Relaxed structures from a DFT study of As on Ga's site in GaAl7N8 (Cm)

They can include metastable forms and reference structures, such as a clean host or a free molecule. Learned potentials proposed many of the starting structures, and made any amorphous part.

A periodic cell (Al56AsGa7N64), relaxed in r2SCAN:
128
Lattice="-10.0192 -6.2314 0.0014 10.0192 -6.2314 -0.0014 -0.0004 -6.2314 10.7936" pbc="T T T"
N -1.876 -9.369 0.014
Al 0.031 -9.348 -0.001
N -6.837 -6.232 0.004
Al -4.938 -6.231 0.004
N -1.924 -6.231 0.001
Ga 0.038 -6.231 0.001
N 3.181 -6.232 0.005
Al 5.255 -6.231 0.004
N -1.875 -3.093 0.014
Al 0.031 -3.115 -0.001
Al -2.61 -10.886 0.916
N 0.707 -10.92 0.907
Al 2.6 -10.917 0.907
Al -7.419 -7.778 0.909
Al -2.469 -7.798 0.908
N 0.651 -7.833 0.924
Al 2.572 -7.772 0.9
Al 7.409 -7.808 0.916
N -4.361 -7.75 0.928
N -4.36 -4.713 0.927
Al -2.469 -4.665 0.908
Al 2.572 -4.691 0.9
N 0.651 -4.63 0.924
N 0.707 -1.543 0.907
N 5.526 -7.858 0.985
N 5.526 -4.605 0.985
Al 0.011 -14.012 2.704
Al -5.036 -10.892 2.735
N -1.883 -10.907 2.68
Al 0.01 -10.914 2.704
N 3.147 -10.91 2.707
N -6.872 -7.785 2.709
Al -4.969 -7.789 2.709
N -1.874 -7.796 2.703
Al 0.028 -7.793 2.699
N 3.094 -7.787 2.726
Al 4.983 -7.803 2.733
N 8.137 -7.788 2.679
Al -4.969 -4.674 2.709
N -1.874 -4.667 2.703
Al 0.028 -4.67 2.699
N 3.094 -4.677 2.726
Al -2.487 -12.463 3.585
N 0.614 -12.463 3.592
Al 2.525 -12.463 3.594
Al -2.497 -9.351 3.593
N 0.636 -9.361 3.552
Al 2.532 -9.353 3.6
N 5.621 -9.35 3.615
Al -7.487 -9.342 3.601
N -4.398 -9.344 3.616
Al 7.523 -9.344 3.592
N -4.357 -6.231 3.567
Al -2.463 -6.231 3.599
N 0.595 -6.231 3.605
Al 2.495 -6.231 3.606
N 5.637 -6.231 3.558
N 0.636 -3.102 3.552
Ga -4.996 -12.462 5.4
N -1.889 -12.463 5.39
Al 0.015 -12.462 5.395
N 3.064 -12.463 5.396
N 8.081 -9.35 5.395
Ga -10.01 -9.349 5.398
N -6.902 -9.347 5.401
Al -4.991 -9.347 5.401
N -1.939 -9.344 5.396
Ga 0.009 -9.344 5.396
N 3.117 -9.347 5.4
Al 5.028 -9.346 5.399
Ga -4.996 -6.231 5.401
N -1.889 -6.231 5.404
Al 0.014 -6.231 5.403
N 3.067 -6.231 5.402
Al -2.479 -14.018 6.303
N 0.621 -13.988 6.315
Al 2.512 -14.024 6.3
Al -7.489 -10.902 6.308
N -4.372 -10.873 6.319
Al -2.479 -10.907 6.303
N 0.621 -10.936 6.315
Al 2.512 -10.901 6.3
N 5.636 -10.864 6.31
Al 7.527 -10.909 6.306
N -4.383 -7.829 6.312
Al -2.492 -7.785 6.307
N 0.633 -7.751 6.331
Al 2.531 -7.792 6.306
N 5.647 -7.821 6.317
N 0.633 -4.711 6.331
Al -4.969 -14.028 8.096
N -1.874 -14.024 8.101
Al 0.029 -14.016 8.102
N 3.096 -14.044 8.087
Al -10.005 -10.906 8.103
N -6.869 -10.897 8.096
Al -4.969 -10.897 8.096
N -1.874 -10.902 8.101
Al 0.03 -10.909 8.102
N 3.095 -10.882 8.087
Al 4.986 -10.89 8.073
N 8.14 -10.93 8.107
Al -5.033 -7.804 8.074
N -1.879 -7.765 8.108
Al 0.014 -7.788 8.101
N 3.15 -7.797 8.094
N 5.504 -12.463 8.88
Al -2.467 -15.593 9.001
N 0.602 -15.591 8.996
Al 2.506 -15.586 8.986
Al -7.39 -12.463 8.996
N -4.384 -12.463 8.989
Al -2.477 -12.463 8.99
N 0.66 -12.463 8.96
Al 2.581 -12.463 9.013
Al 7.396 -12.463 8.966
N 5.656 -9.354 8.954
N -4.363 -9.339 8.956
Al -2.467 -9.333 9.002
N 0.602 -9.335 8.996
Al 2.506 -9.339 8.986
N 0.733 -6.231 8.995
Ga -5.02 -15.551 10.785
N 3.054 -15.593 10.78
N 7.343 -12.463 10.787
As 10.002 -12.464 10.784
Ga -5.02 -9.374 10.786
N 3.054 -9.333 10.78

A periodic cell (Al56AsGa7N64, charge -2), relaxed in r2SCAN:
128
Lattice="-10.0192 -6.2314 0.0014 10.0192 -6.2314 -0.0014 -0.0004 -6.2314 10.7936" pbc="T T T"
N -1.879 -9.352 0.007
Al 0.054 -9.344 0.046
N -6.862 -6.205 0.011
Al -4.972 -6.221 0.011
N 3.183 -6.214 0.005
Al 5.25 -6.224 0.006
N -1.932 -3.143 0.007
Al -2.538 -10.894 0.909
Al 2.52 -10.867 0.932
Al -7.44 -7.761 0.916
Al -2.468 -7.797 0.901
Al 2.546 -7.769 0.892
Al 7.419 -7.829 0.898
N -4.362 -7.74 0.926
N 0.637 -7.745 0.915
N -4.373 -4.715 0.935
Al -2.488 -4.683 0.907
Al 2.542 -4.666 0.885
N 0.629 -4.595 0.9
N 5.537 -7.847 0.983
N 5.567 -4.607 0.98
N 0.746 -1.651 0.992
N 0.777 -10.586 1.108
Al 0.026 -13.99 2.694
Al -5.03 -10.89 2.719
N -1.889 -10.905 2.696
Al 0.03 -10.869 2.695
N 3.172 -10.906 2.738
N -6.856 -7.776 2.721
Al -4.967 -7.783 2.708
N -1.876 -7.794 2.699
Al 0.036 -7.79 2.696
N 3.086 -7.783 2.724
Al 4.976 -7.803 2.727
N 8.136 -7.788 2.673
Al -4.975 -4.672 2.714
N -1.878 -4.665 2.7
N 3.093 -4.669 2.716
Al 0.029 -4.649 2.68
Al -2.485 -12.461 3.575
N 0.61 -12.448 3.607
Al 2.515 -12.449 3.588
Al -2.494 -9.355 3.586
Al 2.498 -9.354 3.596
Al -7.495 -9.331 3.593
N -4.401 -9.344 3.61
N 0.612 -9.317 3.634
N 5.625 -9.343 3.616
Al 7.526 -9.338 3.586
N -4.345 -6.229 3.568
Al -2.454 -6.23 3.595
N 0.585 -6.212 3.609
Al 2.483 -6.226 3.601
N 5.629 -6.232 3.558
N 0.631 -3.093 3.565
N -1.898 -12.467 5.388
Al 0.011 -12.457 5.389
N 3.059 -12.457 5.397
Ga 5.012 -12.456 5.389
N -1.962 -9.352 5.392
Ga -10.011 -9.342 5.394
N -6.91 -9.346 5.397
Al -5.003 -9.349 5.391
Ga -0.006 -9.325 5.435
N 3.111 -9.336 5.406
Al 5.017 -9.341 5.398
N 8.076 -9.347 5.393
N -1.896 -6.231 5.399
Al 0.013 -6.234 5.42
N 3.052 -6.231 5.404
Ga 5.008 -6.234 5.396
Al -2.482 -14.019 6.303
N 0.616 -13.981 6.318
Al 2.507 -14.019 6.298
Al -7.505 -10.898 6.311
N -4.382 -10.875 6.312
Al -2.488 -10.91 6.298
N 0.614 -10.942 6.316
Al 2.503 -10.894 6.3
N 5.638 -10.861 6.306
Al 7.532 -10.91 6.305
N -4.406 -7.826 6.296
Al -2.514 -7.793 6.284
Al 2.495 -7.788 6.328
N 5.646 -7.819 6.316
N 0.621 -4.691 6.321
N 0.604 -7.752 6.364
Al -4.971 -14.027 8.099
N -1.878 -14.024 8.097
Al 0.03 -14.018 8.109
N 3.096 -14.036 8.082
Al -9.989 -10.903 8.118
N -6.859 -10.882 8.084
Al -4.976 -10.896 8.093
N -1.881 -10.914 8.092
Al 0.03 -10.92 8.096
N 3.11 -10.885 8.081
Al 4.994 -10.89 8.072
N 8.14 -10.935 8.103
Al -5.033 -7.804 8.07
N -1.938 -7.794 8.058
N 3.164 -7.795 8.099
Al -0.026 -7.783 8.187
N 0.78 -6.214 8.828
N 5.511 -12.463 8.883
N 5.666 -9.354 8.95
N -4.371 -9.343 8.946
Al -2.456 -15.598 9.006
N 0.602 -15.574 9.001
Al 2.504 -15.583 8.993
N -4.39 -12.46 8.992
Al -2.487 -12.465 8.991
N 0.659 -12.465 8.953
Al 2.578 -12.458 9.012
Al 7.407 -12.489 8.952
Al -7.41 -12.445 8.996
N 0.629 -9.384 8.964
Al -2.482 -9.342 8.992
Al 2.51 -9.339 8.985
As -0.218 -6.626 10.533
Ga -5.006 -15.553 10.79
N 3.086 -15.565 10.763
N -1.939 -12.465 10.786
N 7.371 -12.468 10.781
Ga 0.025 -12.42 10.79
Ga -5.018 -9.372 10.785
Al -0.01 -9.261 10.751
N 3.079 -9.32 10.776

A periodic cell (Al56AsGa7N64, charge -1, atomic moments summing to 0.6 μB), relaxed in r2SCAN:
128
Lattice="-10.0192 -6.2314 0.0014 10.0192 -6.2314 -0.0014 -0.0004 -6.2314 10.7936" pbc="T T T"
N -1.884 -9.354 0.011
Al 0.037 -9.361 0.027
N -6.852 -6.223 0.008
Al -4.958 -6.226 0.009
N -1.929 -6.233 0
Ga 0.031 -6.223 0.001
N 3.187 -6.227 0.007
Al 5.247 -6.223 0.011
N 7.383 -6.218 0.003
N -1.9 -3.12 0.014
Al -2.575 -10.875 0.924
Al 2.523 -10.902 0.916
Al -7.419 -7.776 0.917
Al -2.471 -7.796 0.906
N 0.645 -7.799 0.919
Al 2.557 -7.774 0.897
Al 7.421 -7.816 0.909
N -4.364 -7.743 0.93
N -4.365 -4.714 0.932
Al -2.478 -4.676 0.909
Al 2.561 -4.684 0.897
N 0.645 -4.63 0.913
N 0.704 -10.762 1.002
N 5.538 -7.847 0.981
N 5.545 -4.604 0.986
N 0.741 -1.636 0.958
Al -5.03 -10.894 2.732
N -1.891 -10.903 2.698
Al 0.018 -10.897 2.688
N 3.153 -10.909 2.716
Al -9.993 -7.775 2.703
N -6.862 -7.782 2.721
Al -4.967 -7.787 2.712
N -1.876 -7.794 2.704
Al 0.031 -7.794 2.696
N 3.094 -7.787 2.724
Al 4.984 -7.801 2.731
N 8.142 -7.789 2.678
Al -4.977 -4.674 2.709
N -1.872 -4.668 2.703
Al 0.032 -4.666 2.69
N 3.097 -4.675 2.723
Al -2.479 -12.462 3.584
N 0.611 -12.459 3.602
Al 2.518 -12.457 3.592
Al -2.497 -9.351 3.591
Al 2.517 -9.357 3.599
Al -7.49 -9.339 3.6
N -4.401 -9.345 3.617
N 0.626 -9.343 3.587
N 5.623 -9.347 3.614
Al 7.526 -9.344 3.587
N -4.353 -6.229 3.568
Al -2.46 -6.23 3.599
N 0.597 -6.226 3.604
Al 2.496 -6.231 3.607
N 5.64 -6.234 3.561
N 0.635 -3.105 3.561
Ga -4.999 -12.466 5.4
N -1.891 -12.468 5.393
Al 0.017 -12.462 5.395
N 3.065 -12.462 5.397
N 8.078 -9.35 5.393
Ga -10.009 -9.347 5.397
N -6.905 -9.349 5.402
Al -4.996 -9.347 5.4
N -1.951 -9.35 5.396
Ga 0.002 -9.342 5.408
N 3.118 -9.345 5.402
Al 5.026 -9.349 5.4
Ga -4.999 -6.229 5.396
N -1.886 -6.233 5.403
Al 0.02 -6.235 5.406
N 3.065 -6.234 5.407
Al -2.477 -14.021 6.306
N 0.621 -13.988 6.321
Al 2.512 -14.023 6.301
Al -7.495 -10.903 6.31
N -4.375 -10.874 6.316
Al -2.48 -10.911 6.304
N 0.621 -10.941 6.319
Al 2.511 -10.9 6.3
N 5.641 -10.867 6.312
Al 7.534 -10.912 6.307
N -4.392 -7.827 6.31
Al -2.501 -7.789 6.296
N 0.622 -7.759 6.335
Al 2.517 -7.795 6.314
N 5.649 -7.823 6.316
N 0.629 -4.704 6.323
Al -4.965 -14.03 8.099
N -1.874 -14.026 8.102
Al 0.031 -14.02 8.109
N 3.101 -14.04 8.088
Al -9.988 -10.906 8.109
N -6.858 -10.891 8.089
Al -4.967 -10.897 8.098
N -1.875 -10.911 8.099
Al 0.03 -10.92 8.102
N 3.106 -10.889 8.086
Al 4.994 -10.891 8.076
N 8.147 -10.934 8.107
Al -5.029 -7.806 8.078
N -1.905 -7.78 8.084
Al -0.001 -7.798 8.121
N 3.163 -7.8 8.093
N 5.516 -12.464 8.891
N 0.77 -6.237 8.879
Al -2.459 -15.596 9.006
N 0.605 -15.584 9
Al 2.508 -15.588 8.992
Al -7.39 -12.458 8.994
N -4.385 -12.463 8.993
Al -2.479 -12.467 8.994
N 0.663 -12.467 8.961
Al 2.58 -12.463 9.015
Al 7.41 -12.474 8.966
N 0.618 -9.362 8.985
N 5.663 -9.357 8.954
N -4.363 -9.341 8.957
Al -2.47 -9.341 8.999
Al 2.515 -9.341 8.985
As -0.133 -6.538 10.6
N 3.065 -15.584 10.778
Ga -5.011 -15.549 10.788
Ga -5.023 -9.376 10.79
Al 0.014 -9.333 10.78
N 3.069 -9.335 10.778

A periodic cell (Al56AsGa7N64, charge +1, atomic moments summing to 0.7 μB), relaxed in r2SCAN:
128
Lattice="-10.0192 -6.2314 0.0014 10.0192 -6.2314 -0.0014 -0.0004 -6.2314 10.7936" pbc="T T T"
N -1.899 -9.35 0.004
N -6.925 -6.232 0.001
Al -4.999 -6.231 0.001
N -1.962 -6.232 0
N 3.108 -6.232 0.002
Al 5.008 -6.231 0.002
N 8.069 -6.231 0.004
N -1.9 -3.113 0.004
Al -2.518 -10.874 0.927
Al 2.554 -10.897 0.915
N 0.627 -10.849 0.945
Al -7.465 -7.798 0.916
N -4.4 -7.757 0.924
Al -2.505 -7.788 0.911
N 0.616 -7.817 0.924
Al 2.51 -7.782 0.909
N 5.625 -7.754 0.924
Al 7.501 -7.821 0.925
N -4.401 -4.705 0.924
Al -2.506 -4.675 0.911
Al 2.51 -4.681 0.909
N 5.626 -4.708 0.924
N 0.615 -4.646 0.925
N 0.627 -1.616 0.947
Al -0.004 -14.031 2.745
Al -5.009 -10.907 2.708
N -1.894 -10.903 2.703
Al -0.004 -10.896 2.745
N 3.115 -10.91 2.705
N -6.904 -7.785 2.707
Al -5.001 -7.787 2.708
N -1.898 -7.795 2.702
Al 0.002 -7.788 2.703
N 3.113 -7.786 2.7
Al 5.009 -7.787 2.707
N 8.125 -7.793 2.701
Al -5.001 -4.676 2.708
N -1.899 -4.669 2.702
Al 0.001 -4.675 2.704
N 3.113 -4.678 2.7
Al -2.494 -12.463 3.605
N 0.594 -12.463 3.599
Al 2.504 -12.463 3.599
Al -7.491 -9.351 3.601
Al 7.503 -9.352 3.598
N -4.417 -9.348 3.599
Al -2.516 -9.343 3.599
N 0.63 -9.344 3.562
Al 2.528 -9.344 3.6
N 5.602 -9.346 3.598
N -4.382 -6.231 3.565
Al -2.486 -6.232 3.6
N 0.592 -6.232 3.596
Al 2.497 -6.232 3.593
N 5.636 -6.231 3.561
N 0.63 -3.12 3.563
N -1.901 -12.463 5.4
Al 0.004 -12.463 5.408
N 3.052 -12.463 5.396
Ga 5.006 -12.462 5.398
Ga -0.004 -9.35 5.396
N -6.911 -9.345 5.401
Al -5.005 -9.347 5.401
N -1.957 -9.346 5.396
N 3.108 -9.349 5.399
Al 5.014 -9.346 5.399
N 8.062 -9.348 5.395
Ga 10.015 -9.344 5.395
N -1.9 -6.231 5.402
Al 0.006 -6.231 5.393
N 3.053 -6.231 5.394
Ga 5.006 -6.231 5.397
Al -2.502 -14.018 6.304
N 0.616 -13.988 6.322
Al 2.51 -14.023 6.305
Al -7.505 -10.901 6.299
N -4.393 -10.872 6.32
Al -2.502 -10.908 6.304
N 0.616 -10.937 6.322
Al 2.51 -10.902 6.305
N 5.624 -10.872 6.322
Al 7.514 -10.908 6.298
N -4.395 -7.821 6.323
Al -2.505 -7.786 6.299
N 0.619 -7.759 6.31
Al 2.514 -7.793 6.297
N 5.626 -7.821 6.319
N 0.619 -4.703 6.31
Al -0.002 -17.108 8.065
N -1.898 -14.019 8.1
Al 0.002 -14.014 8.097
N 3.112 -14.023 8.1
N -6.902 -10.896 8.096
Al -5 -10.9 8.095
N -1.898 -10.907 8.1
Al 0.001 -10.912 8.097
N 3.112 -10.902 8.1
Al 5.009 -10.901 8.097
N 8.127 -10.911 8.099
Al -5.01 -7.792 8.098
N -1.892 -7.783 8.101
Al -0.002 -7.817 8.065
N 3.117 -7.799 8.095
Al 5.019 -7.794 8.094
N 0.648 -6.231 8.9
Al -2.491 -15.576 8.992
N 0.594 -15.582 8.996
Al 2.504 -15.575 8.988
Al -7.448 -12.463 8.975
N -4.421 -12.463 8.995
Al -2.514 -12.463 8.99
N 0.625 -12.463 8.959
Al 2.521 -12.463 8.994
N 5.604 -12.462 8.998
Al 7.491 -12.463 8.96
Al 2.503 -9.35 8.988
N -4.382 -9.345 8.958
Al -2.491 -9.35 8.992
N 0.594 -9.344 8.996
N 5.638 -9.349 8.957
N 3.053 -15.576 10.791
Al -0.002 -15.543 10.784
As -9.999 -12.464 10.788
Ga -0.008 -12.463 10.79
Al -0.003 -9.383 10.785
N 3.053 -9.351 10.791
Ga -5.01 -9.345 10.789
Ga 5.01 -9.349 10.788

A periodic cell (Al28AsGa3N32), relaxed in r2SCAN:
64
Lattice="-5.0094 -6.2314 -5.3961 5.0094 -6.2314 5.3961 -5.0098 -6.2314 5.3975" pbc="T T T"
Al -4.995 -7.795 -2.665
N -4.366 -9.353 -1.827
Al -2.473 -9.346 -1.791
N -4.411 -6.219 -1.802
Al -2.507 -6.221 -1.795
Al -2.475 -3.095 -1.79
N -6.896 -12.451 0.005
Al -4.96 -12.454 0.01
N -2.224 -12.455 0.015
N -1.889 -9.35 0.014
N -6.957 -9.326 -0.004
Ga -5.015 -9.336 -0.009
Al -4.992 -6.221 0.001
N -1.949 -6.222 0.005
Ga 0.003 -6.222 0.002
N -1.89 -3.094 0.014
Al -7.453 -10.885 0.922
N -4.44 -10.901 0.948
Al -2.554 -10.877 0.927
N -4.386 -7.759 0.893
Al -2.494 -7.785 0.903
N 0.627 -7.8 0.922
Al -2.494 -4.657 0.904
N 0.627 -4.64 0.919
N 0.686 -10.785 0.986
N 0.68 -1.648 0.975
N -6.896 -14.008 2.727
Al -5.006 -14.012 2.726
N -1.888 -14.016 2.704
N -6.897 -10.896 2.728
Al -5.008 -10.893 2.726
N -1.89 -10.889 2.705
Al 0.012 -10.874 2.734
Al -4.989 -7.785 2.667
N -1.877 -7.803 2.691
Al 0.009 -7.787 2.694
Al 0.011 -4.654 2.692
N -1.876 -4.639 2.691
N -4.275 -6.224 3.398
N -4.41 -15.578 3.607
Al -2.505 -15.57 3.596
N -4.372 -12.452 3.565
Al -2.477 -12.453 3.599
N -4.411 -9.327 3.603
Al -2.506 -9.334 3.597
N 0.641 -9.318 3.576
Al -2.417 -6.221 3.571
N 0.558 -6.22 3.573
Al 2.455 -6.22 3.582
Al -4.991 -15.552 5.409
N -1.889 -12.453 5.401
Al -4.992 -9.352 5.404
N -1.95 -9.346 5.394
Ga -0.007 -9.339 5.393
Al -2.492 -14.004 6.303
Al -2.491 -10.902 6.303
N 0.624 -10.917 6.292
Al -2.445 -7.784 6.316
N 0.571 -7.773 6.345
Al 2.456 -7.8 6.324
N -1.885 -13.997 8.102
N -1.883 -10.907 8.101
Al 0.023 -10.889 8.066
As 0.001 -12.448 10.779

A periodic cell (Al56AsGa7N64, charge -2), relaxed in r2SCAN:
128
Lattice="-10.0192 -6.2314 0.0014 10.0192 -6.2314 -0.0014 -0.0004 -6.2314 10.7936" pbc="T T T"
N -1.876 -9.375 0.026
N -1.927 -6.232 0.005
Ga 0.037 -6.231 0.002
N 3.182 -6.232 0.006
Al 5.253 -6.232 0.003
N -1.876 -3.088 0.026
As -0.223 -12.466 0.477
Al 2.581 -10.913 0.892
Al -7.438 -7.782 0.894
Al -2.469 -7.801 0.911
N 0.645 -7.822 0.916
Al 2.562 -7.777 0.897
N -4.362 -7.746 0.926
N -4.361 -4.716 0.926
Al -2.469 -4.662 0.911
Al 2.562 -4.686 0.897
N 0.645 -4.642 0.916
Al -2.602 -10.895 0.951
N 0.751 -10.781 0.974
N 5.528 -7.85 0.993
Al 7.417 -7.8 0.95
N 5.529 -4.613 0.993
N 0.752 -1.684 0.976
Al -0.037 -13.941 2.663
Al -0.037 -10.986 2.662
Al -5.049 -10.887 2.742
N -1.95 -10.885 2.737
N 3.153 -10.919 2.704
N -6.866 -7.776 2.706
Al -4.98 -7.783 2.708
N -1.883 -7.796 2.708
Al 0.025 -7.815 2.697
N 3.078 -7.793 2.728
Al 4.97 -7.808 2.741
N 8.069 -7.811 2.736
Al -4.98 -4.68 2.708
N -1.884 -4.668 2.708
N 3.078 -4.67 2.728
Al 0.025 -4.648 2.697
N 0.604 -9.394 3.542
N 0.604 -3.07 3.542
Al -2.518 -12.463 3.606
Al 2.516 -12.463 3.599
Al 2.496 -9.374 3.592
N 5.598 -9.361 3.622
Al 7.498 -9.357 3.614
Al -7.523 -9.321 3.593
N -4.422 -9.334 3.623
Al -2.521 -9.338 3.615
N -4.355 -6.231 3.57
Al -2.46 -6.232 3.603
N 0.58 -6.232 3.591
Al 2.477 -6.231 3.608
N 5.601 -6.232 3.575
N 0.629 -12.463 3.651
Ga -0.006 -15.557 5.369
Ga -5.025 -12.463 5.418
N -1.901 -12.463 5.408
Al 0.011 -12.462 5.411
N 3.071 -12.463 5.404
Ga -0.006 -9.368 5.369
N -6.918 -9.346 5.398
Al -5.013 -9.346 5.406
N -1.96 -9.348 5.408
N 3.101 -9.348 5.396
Al 5.006 -9.347 5.405
N 8.059 -9.346 5.407
Ga -4.997 -6.231 5.405
N -1.897 -6.231 5.407
Al 0.016 -6.231 5.405
N 3.043 -6.231 5.41
Al -2.488 -14.019 6.312
N 0.615 -13.982 6.327
Al 2.505 -14.025 6.303
Al -7.529 -10.902 6.323
N -4.379 -10.872 6.32
Al -2.489 -10.906 6.312
N 0.615 -10.942 6.326
Al 2.505 -10.9 6.303
N 5.633 -10.862 6.312
Al 7.53 -10.907 6.315
N -4.386 -7.831 6.313
Al -2.489 -7.787 6.317
N 0.603 -7.8 6.264
Al 2.49 -7.792 6.322
N 5.641 -7.822 6.319
N 0.604 -4.662 6.264
Al -4.969 -14.033 8.102
N -1.876 -14.023 8.11
Al 0.03 -14.024 8.106
N 3.102 -14.038 8.089
N -6.84 -10.872 8.087
Al -4.969 -10.892 8.102
N -1.876 -10.903 8.109
Al 0.03 -10.901 8.106
N 3.102 -10.887 8.089
Al 4.996 -10.893 8.08
N 8.137 -10.92 8.101
Al -5.024 -7.8 8.081
N -1.882 -7.775 8.102
Al 0.036 -7.75 8.082
N 3.18 -7.822 8.086
Al 0.036 -4.712 8.082
N 0.809 -6.231 8.613
Al -7.466 -12.463 8.948
N 5.528 -12.463 8.886
Al -2.454 -15.602 9.009
N 0.603 -15.587 8.984
Al 2.505 -15.593 8.984
N -4.376 -12.462 8.989
Al -2.478 -12.463 8.996
N 0.657 -12.462 8.959
Al 2.577 -12.463 9.013
Al 7.455 -12.463 8.975
N 5.671 -9.358 8.959
N -4.349 -9.336 8.96
Al -2.454 -9.324 9.009
N 0.603 -9.338 8.985
Al 2.506 -9.332 8.984
Ga -5.012 -15.556 10.786
Al 0.046 -15.595 10.789
N 3.076 -15.582 10.773
N -6.854 -12.463 10.774
Al -4.964 -12.463 10.789
N 7.352 -12.463 10.79
Ga -5.013 -9.369 10.786
Al 0.046 -9.331 10.789
N 3.076 -9.345 10.773

A periodic cell (Al28AsGa3N32, charge -1, atomic moments summing to 0.6 μB), relaxed in r2SCAN:
64
Lattice="-5.0094 -6.2314 -5.3961 5.0094 -6.2314 5.3961 -5.0098 -6.2314 5.3975" pbc="T T T"
Al -4.999 -7.766 -2.704
N -4.373 -9.341 -1.84
Al -2.48 -9.346 -1.803
N -4.394 -6.219 -1.786
Al -2.499 -6.22 -1.8
Al -2.478 -3.093 -1.804
N -6.849 -12.453 -0.005
N -1.886 -9.353 0.007
N -6.938 -9.314 -0.023
Ga -5.008 -9.315 -0.021
Al -4.985 -6.219 0.006
N -1.944 -6.219 0.001
N -1.885 -3.087 0.006
As -0.134 -12.448 0.404
Al -7.408 -10.888 0.899
N -4.46 -10.877 0.945
Al -2.579 -10.878 0.914
N -4.382 -7.753 0.899
Al -2.494 -7.783 0.904
N 0.627 -7.794 0.902
Al -2.495 -4.655 0.905
N 0.627 -4.64 0.902
N 0.767 -10.71 0.985
N 0.76 -1.718 0.981
N -6.888 -14.008 2.728
Al -5.006 -14.016 2.72
N -1.905 -14.022 2.693
N -6.887 -10.896 2.728
Al -5.005 -10.886 2.72
N -1.906 -10.879 2.694
Al 0.009 -10.903 2.691
Al -4.984 -7.755 2.696
N -1.882 -7.799 2.686
Al 0.001 -7.791 2.676
N -1.881 -4.636 2.687
Al 0.002 -4.649 2.675
N -4.292 -6.22 3.407
N 0.545 -6.22 3.519
Al 2.448 -6.221 3.548
N -4.41 -15.574 3.595
Al -2.509 -15.572 3.588
N -4.37 -12.451 3.553
Al -2.474 -12.451 3.583
N -4.409 -9.328 3.594
Al -2.507 -9.327 3.588
N 0.639 -9.329 3.557
Al -2.462 -6.218 3.586
Al -4.976 -15.556 5.392
N -1.886 -12.451 5.388
Ga -5.004 -12.449 5.39
N -1.93 -9.358 5.374
Ga 0 -9.356 5.374
Al -4.976 -9.343 5.389
Al 0.117 -6.222 5.38
N 2.601 -6.222 5.364
Al -2.491 -14.007 6.288
Al -2.491 -10.896 6.291
N 0.627 -10.916 6.296
Al -2.4 -7.785 6.295
N 0.55 -7.797 6.343
Al 2.429 -7.796 6.309
N -1.888 -14.002 8.081
N -1.888 -10.9 8.084
Al 0.027 -10.916 8.093

A periodic cell (Al28AsGa3N32, charge -1, atomic moments summing to 0.6 μB), relaxed in r2SCAN:
64
Lattice="-5.0094 -6.2314 -5.3961 5.0094 -6.2314 5.3961 -5.0098 -6.2314 5.3975" pbc="T T T"
Al -5.023 -7.818 -2.665
N -4.397 -9.371 -1.806
Al -2.507 -9.363 -1.785
N -4.442 -6.233 -1.8
Al -2.539 -6.232 -1.786
As -9.796 -12.458 0.008
N -6.792 -12.463 0.014
Al -4.749 -12.465 0.015
N -1.915 -9.361 0.018
N -6.984 -9.328 -0.008
Ga -5.051 -9.337 0.006
Al -0.009 -9.336 0.018
N -1.976 -6.231 0.013
Ga -0.024 -6.231 0.007
N -1.917 -3.101 0.017
Al -0.01 -3.125 0.022
Al -7.438 -10.917 0.912
Al -2.593 -10.894 0.92
N -4.413 -7.756 0.901
Al -2.525 -7.797 0.909
N 0.597 -7.809 0.913
Al -2.526 -4.663 0.909
N 0.595 -4.655 0.913
N -4.487 -10.843 1
N 0.697 -10.736 1.015
N 0.698 -1.742 1.03
N -6.928 -14.019 2.748
Al -5.045 -14.032 2.745
N -1.915 -14.023 2.703
N -6.931 -10.905 2.748
Al -5.046 -10.892 2.747
N -1.914 -10.9 2.702
Al -0.013 -10.883 2.728
Al -5.02 -7.783 2.679
N -1.916 -7.821 2.692
Al -0.031 -7.802 2.682
Al -0.03 -4.658 2.684
N -1.915 -4.642 2.693
N -4.294 -6.224 3.388
N 0.498 -6.231 3.491
N -4.44 -15.596 3.619
Al -2.537 -15.576 3.597
N -4.399 -12.462 3.568
Al -2.503 -12.462 3.594
N -4.444 -9.325 3.62
Al -2.541 -9.348 3.598
N 0.609 -9.325 3.581
Al 2.5 -9.33 3.612
Al -2.413 -6.231 3.612
Al 2.404 -6.231 3.58
N -1.919 -12.462 5.4
Al -0.014 -12.464 5.399
N -1.976 -9.366 5.387
Ga -0.043 -9.359 5.398
N 2.372 -6.231 5.395
Al -2.525 -14.016 6.303
Al -2.527 -10.908 6.303
N 0.596 -10.938 6.293
Al -2.436 -7.778 6.31
Al 2.417 -7.799 6.317
N 0.523 -7.855 6.395
N -1.913 -14.007 8.1
N -1.914 -10.918 8.098
Al -0.011 -10.902 8.071
